Relaxed structures: SbS

In SbS, every Sb atom was replaced by P or As. Each began in the structure of SbS, and the atoms and the lattice relaxed within its symmetry.

SbS (P-3m1), relaxed in LDA (SIESTA) (doubtful: it relaxed to a cell whose proportions differ from the given one's by over 8%):
{"group": "P-3m1", "cell": {"a": 3.979, "c": 21.086}, "sites": [["S", "2c", 0, 0, 0.3521], ["S", "2d", "1/3", "2/3", 0.0529], ["S", "2d", "1/3", "2/3", 0.7975], ["Sb", "2c", 0, 0, 0.1194], ["Sb", "2d", "1/3", "2/3", 0.2836], ["Sb", "2d", "1/3", "2/3", 0.5398]]}

PS (P-3m1), unstable to distortion according to a learned potential, relaxed in r2SCAN+D3(BJ) (our DFT code):
{"group": "P-3m1", "cell": {"a": 3.404, "c": 21.987}, "sites": [["P", "2c", 0, 0, 0.1286], ["P", "2d", "1/3", "2/3", 0.2719], ["P", "2d", "1/3", "2/3", 0.5271], ["S", "2c", 0, 0, 0.3315], ["S", "2d", "1/3", "2/3", 0.0692], ["S", "2d", "1/3", "2/3", 0.7997]]}

PS (P-3m1), unstable to distortion according to a learned potential, relaxed in rVV10 (our DFT code):
{"group": "P-3m1", "cell": {"a": 3.492, "c": 21.795}, "sites": [["P", "2c", 0, 0, 0.1283], ["P", "2d", "1/3", "2/3", 0.2782], ["P", "2d", "1/3", "2/3", 0.5275], ["S", "2c", 0, 0, 0.3393], ["S", "2d", "1/3", "2/3", 0.0678], ["S", "2d", "1/3", "2/3", 0.7965]]}

PS (P-3m1), unstable to distortion according to a learned potential, relaxed in LDA (SIESTA) (doubtful: it relaxed to a cell whose proportions differ from the given one's by over 8%):
{"group": "P-3m1", "cell": {"a": 3.433, "c": 19.795}, "sites": [["P", "2c", 0, 0, 0.1342], ["P", "2d", "1/3", "2/3", 0.2901], ["P", "2d", "1/3", "2/3", 0.5299], ["S", "2c", 0, 0, 0.3576], ["S", "2d", "1/3", "2/3", 0.0683], ["S", "2d", "1/3", "2/3", 0.7878]]}

AsS (P-3m1), unstable to distortion according to a learned potential, relaxed in r2SCAN+D3(BJ) (our DFT code):
{"group": "P-3m1", "cell": {"a": 3.609, "c": 22.22}, "sites": [["As", "2c", 0, 0, 0.1265], ["As", "2d", "1/3", "2/3", 0.2772], ["As", "2d", "1/3", "2/3", 0.5304], ["S", "2c", 0, 0, 0.3383], ["S", "2d", "1/3", "2/3", 0.066], ["S", "2d", "1/3", "2/3", 0.7979]]}

AsS (P-3m1), unstable to distortion according to a learned potential, relaxed in rVV10 (our DFT code):
{"group": "P-3m1", "cell": {"a": 3.719, "c": 21.728}, "sites": [["As", "2c", 0, 0, 0.1262], ["As", "2d", "1/3", "2/3", 0.2838], ["As", "2d", "1/3", "2/3", 0.5313], ["S", "2c", 0, 0, 0.347], ["S", "2d", "1/3", "2/3", 0.0641], ["S", "2d", "1/3", "2/3", 0.7943]]}

AsS (P-3m1), unstable to distortion according to a learned potential, relaxed in LDA (SIESTA) (doubtful: it relaxed to a cell whose proportions differ from the given one's by over 8%):
{"group": "P-3m1", "cell": {"a": 3.662, "c": 20.337}, "sites": [["As", "2c", 0, 0, 0.1263], ["As", "2d", "1/3", "2/3", 0.2883], ["As", "2d", "1/3", "2/3", 0.5334], ["S", "2c", 0, 0, 0.3562], ["S", "2d", "1/3", "2/3", 0.0597], ["S", "2d", "1/3", "2/3", 0.7921]]}
